Relaxed surfaces of CaMg2Se3 (P-3m1)

Miller indices refer to the conventional cell with roughly a = 4.0 Å, c = 9.7 Å. A slab's termination, or an adsorbate's site, needn't be the most stable one. Unless it was free, the lattice is the bulk crystal's, which may come from another functional.

A (10-12) slab (5 Ca, 10 Mg and 15 Se atoms), relaxed in r2SCAN+rVV10:
30
Lattice="3.9635 0 0 0 11.9013 0 0 0 26.4308" pbc="T T F"
Se 1.982 5.794 7.404
Se 1.982 1.963 7.615
Ca 0 7.968 7.553
Se 1.982 10.103 7.574
Mg 0 3.913 7.759
Mg 0 0.054 7.856
Mg 1.982 1.931 10.35
Se 0 3.845 10.367
Ca 1.982 5.974 10.359
Se 0 8.093 10.44
Mg 1.982 9.981 10.365
Se 0 11.898 10.484
Se 1.982 1.85 13.147
Ca 0 3.982 13.215
Mg 0 8.016 13.202
Se 1.982 9.932 13.215
Mg 0 11.849 13.229
Se 1.982 6.114 13.284
Se 0 7.966 15.947
Se 0 11.772 15.991
Ca 1.982 1.99 16.072
Se 0 4.119 16.064
Mg 1.982 6.032 16.08
Mg 1.982 9.884 16.066
Mg 0 7.909 18.575
Mg 0 4.051 18.672
Se 1.982 6.001 18.816
Se 1.982 9.762 18.857
Ca 0 11.897 18.878
Se 1.982 2.17 19.027

A (10-13) slab (10 Ca, 20 Mg and 30 Se atoms), relaxed in r2SCAN+rVV10:
60
Lattice="7.9269 0 0 1.9817 14.1616 0 0 0 26.8018" pbc="T T F"
Se 7.928 3.718 7.282
Mg 1.71 5.47 8.027
Mg 6.218 5.469 8.029
Se 3.964 7.005 7.956
Se 7.927 7.432 8.102
Ca 2.023 9.328 8.664
Ca 5.904 9.329 8.659
Se 3.962 11.372 9.081
Se 7.928 11.355 9.094
Mg 7.931 2.735 9.705
Mg 1.964 13.1 9.764
Mg 5.962 13.103 9.754
Se 1.996 0.808 9.887
Se 5.932 0.823 9.888
Mg 3.96 2.58 10.46
Se 2.009 4.559 10.486
Se 5.918 4.562 10.487
Ca 3.962 6.668 10.946
Ca 7.928 6.722 10.97
Se 1.997 8.763 11.472
Se 5.93 8.761 11.47
Mg 7.915 10.637 11.763
Mg 3.976 10.652 11.772
Se 1.981 12.484 12.315
Se 5.946 12.514 12.324
Mg 1.925 0.277 12.57
Mg 6.002 0.282 12.57
Se 3.963 2.097 13.015
Se 7.928 2.124 12.976
Ca 1.982 4.178 13.401
Ca 5.945 4.178 13.401
Se 3.963 6.232 13.825
Se 7.927 6.259 13.787
Mg 2.038 8.079 14.232
Mg 5.888 8.074 14.232
Se 3.964 10.033 14.486
Se 7.926 10.004 14.478
Mg 1.97 11.866 15.029
Mg 5.957 11.88 15.039
Se 3.948 13.755 15.33
Se 7.942 13.757 15.332
Ca 3.962 1.634 15.832
Ca 7.928 1.688 15.856
Se 1.954 3.797 16.316
Se 5.973 3.795 16.315
Mg 7.931 5.776 16.342
Se 1.967 7.548 16.915
Se 5.959 7.533 16.913
Mg 3.981 9.418 17.038
Mg 7.91 9.415 17.048
Mg 3.96 5.621 17.096
Se 1.983 11.146 17.721
Se 5.944 11.163 17.708
Ca 3.922 13.19 18.138
Ca 7.968 13.188 18.143
Se 3.964 0.924 18.7
Se 7.927 1.351 18.846
Mg 2.254 2.886 18.775
Mg 5.672 2.887 18.773
Se 3.963 4.638 19.52

A (10-11) slab (10 Ca, 20 Mg and 30 Se atoms), relaxed in r2SCAN+rVV10:
60
Lattice="7.9269 0 0 1.9817 10.31 0 0 0 31.2033" pbc="T T F"
Se 7.93 4.249 7.495
Se 3.966 1.095 8.408
Mg 1.699 2.572 8.371
Mg 6.223 2.583 8.374
Se 7.914 0.678 8.654
Ca 7.877 9.1 9.086
Ca 4.026 9.153 9.086
Se 2.035 7.103 9.525
Se 5.909 7.081 9.539
Mg 7.956 5.302 9.884
Mg 3.943 5.444 10.418
Se 2.025 3.466 10.807
Se 5.89 3.478 10.804
Mg 3.965 1.608 11.215
Mg 7.924 1.53 11.33
Se 3.993 10.088 11.832
Se 7.897 10.086 11.826
Ca 1.971 8.019 12.301
Ca 5.956 7.996 12.335
Se 7.935 5.938 12.798
Se 3.956 5.98 12.951
Mg 1.963 4.144 13.474
Mg 5.964 4.15 13.46
Se 3.962 2.295 13.99
Se 7.926 2.283 13.973
Mg 2.002 0.45 14.516
Mg 5.926 0.456 14.549
Se 5.943 8.945 15.099
Se 1.984 8.961 15.075
Ca 7.937 6.854 15.533
Ca 3.953 6.909 15.671
Se 1.979 4.802 16.128
Se 5.947 4.818 16.104
Mg 3.983 2.998 16.654
Mg 7.907 3.003 16.687
Se 1.982 1.171 17.23
Se 5.947 1.158 17.213
Mg 2.001 9.62 17.729
Mg 5.926 9.614 17.743
Se 7.934 7.783 18.252
Se 3.956 7.825 18.406
Ca 1.992 5.745 18.902
Ca 5.934 5.768 18.869
Se 3.993 3.677 19.377
Se 7.897 3.676 19.371
Mg 1.985 1.923 19.874
Mg 5.944 1.845 19.988
Se 6 10.285 20.399
Se 9.866 10.298 20.397
Mg 7.948 8.319 20.785
Mg 3.935 8.461 21.319
Se 1.929 6.661 21.678
Se 5.982 6.682 21.665
Ca 7.864 4.611 22.118
Ca 4.013 4.664 22.117
Se 1.995 2.775 22.549
Mg 0.283 0.882 22.833
Mg 3.686 0.87 22.83
Se 5.943 2.358 22.795
Se 3.961 9.515 23.708
